Relaxed structures from a DFT study of the aqueous cleavage of the Si-N bond of Si(OH)2-NH in the ring Si(OH)2NH(SiH2NH)3 (a cluster model of silicon nitride) by HF; 3 further explicit waters

They can include metastable forms and fragments. Learned potentials proposed many of the starting structures.

The reactants' complex (1 F, 19 H, 4 N, 5 O and 4 Si atoms, singlet), relaxed in B3LYP-D4 in a continuum of water:
33
pbc="F F F"
O -1.547 0.096 -0.393
Si -0.357 0.611 -1.339
O -0.516 0.341 -2.932
N 1.145 -0.372 -0.899
Si 2.061 -0.041 0.669
N 1.009 0.404 1.917
Si 0.607 2 2.469
N -0.751 2.734 1.698
Si -0.831 3.341 0.087
N -0.063 2.253 -1.037
F -1.795 -2.225 0.466
O -0.689 -1.837 2.807
O 0.112 -3.007 -1.046
O -0.542 -2.253 -3.598
H -1.664 -0.859 -0.051
H -0.558 -0.606 -3.248
H 1.815 -0.279 -1.678
H 2.751 -1.321 0.916
H 2.977 1.06 0.323
H 0.428 -0.364 2.298
H 0.311 1.924 3.917
H 1.796 2.834 2.179
H -1.651 2.619 2.167
H -0.089 4.614 -0.083
H -2.267 3.561 -0.207
H 0.543 2.718 -1.717
H 0.875 -1.389 -0.927
H -0.168 -2.624 3.022
H -1.115 -2.038 1.931
H 0.574 -3.8 -0.737
H -0.648 -2.842 -0.413
H -0.334 -2.669 -2.726
H -1.421 -2.585 -3.837

The products' complex (1 F, 19 H, 4 N, 5 O and 4 Si atoms, singlet), relaxed in B3LYP-D4 in a continuum of water:
33
pbc="F F F"
O -1.634 1.037 -0.767
Si -0.434 1.932 -0.131
O 0.961 1.83 -0.96
N -0.262 1.605 1.527
Si -1.122 0.51 2.566
N -1.27 -1.073 1.903
Si -0.047 -2.187 1.402
N 0.862 -1.682 0.025
Si 2.537 -1.343 -0.118
N 2.885 0.359 0.148
F -0.918 3.467 -0.328
O 1.048 0.545 -3.43
O -0.945 -0.958 -2.363
O -4.272 0.776 0.099
H -1.418 0.261 -1.362
H 1.72 1.278 -0.54
H 0.455 2.154 2.007
H -2.51 0.96 2.836
H -0.339 0.508 3.826
H -2.225 -1.348 1.666
H 0.955 -2.363 2.482
H -0.761 -3.46 1.136
H 0.298 -1.489 -0.81
H 3.257 -2.188 0.866
H 3.011 -1.616 -1.494
H 2.845 0.659 1.126
H -3.339 0.884 -0.19
H 1.069 1.08 -2.604
H 1.901 0.084 -3.451
H -0.241 -0.512 -2.9
H -1.609 -1.277 -2.993
H 3.782 0.673 -0.232
H -4.242 0.896 1.06

An intermediate (1 F, 19 H, 4 N, 5 O and 4 Si atoms, singlet), relaxed in B3LYP-D4 in a continuum of water:
33
pbc="F F F"
O 0.741 -1.793 1.745
Si 0.944 -0.424 0.794
O 1.598 0.957 1.477
N -0.764 0.234 1.555
Si -1.086 2.007 1.402
N -0.639 2.648 -0.121
Si 0.872 3.202 -0.762
N 1.632 1.958 -1.692
Si 1.016 0.411 -2.153
N 0.274 -0.423 -0.822
F 2.473 -0.937 0.219
O -1.293 -3.483 0.726
O -2.913 -1.31 0.276
O 0.068 -3.16 -1.687
H 1.487 -2.41 1.695
H 2.532 1.101 1.271
H -0.752 -0.006 2.554
H -0.387 2.65 2.526
H -2.554 2.148 1.534
H -1.42 2.718 -0.777
H 0.585 4.379 -1.623
H 1.742 3.647 0.351
H 2.54 2.2 -2.094
H 2.157 -0.339 -2.726
H -0.059 0.499 -3.176
H -0.741 -0.329 -0.864
H -1.561 -0.307 1.166
H -0.644 -2.955 1.238
H -0.865 -3.539 -0.16
H -3.725 -1.377 0.8
H -2.432 -2.161 0.433
H 0.942 -3.579 -1.695
H 0.235 -2.224 -1.412

An intermediate (1 F, 19 H, 4 N, 5 O and 4 Si atoms, singlet), relaxed in B3LYP-D4 in a continuum of water:
33
pbc="F F F"
O -1.791 -2.044 2.23
Si -1.156 -0.95 1.128
O -1.209 0.666 1.516
N -0.315 -1.535 -0.275
Si 1.289 -1.832 -0.812
N 2.038 -0.458 -1.598
Si 2.702 0.86 -0.673
N 1.624 1.156 0.641
Si 1.571 0.463 2.203
N 0.487 -0.986 2.271
F -2.652 -0.896 0.245
O -2.695 2.493 0.084
O -2.703 0.725 -2.01
O -0.149 0.817 -3.07
H -2.695 -2.319 2.023
H -1.835 1.253 1.031
H -0.974 -1.647 -1.047
H 2.104 -2.229 0.364
H 1.281 -2.917 -1.818
H 2.539 -0.692 -2.46
H 4.027 0.532 -0.092
H 2.814 2.048 -1.549
H 0.736 1.589 0.372
H 2.929 -0.023 2.525
H 1.062 1.379 3.238
H 0.119 -1.068 3.226
H -2.759 1.961 -0.749
H 1.006 -1.859 2.127
H -3.612 2.631 0.365
H -1.781 0.73 -2.364
H -2.712 0.02 -1.334
H 0.136 1.736 -3.189
H 0.574 0.394 -2.548
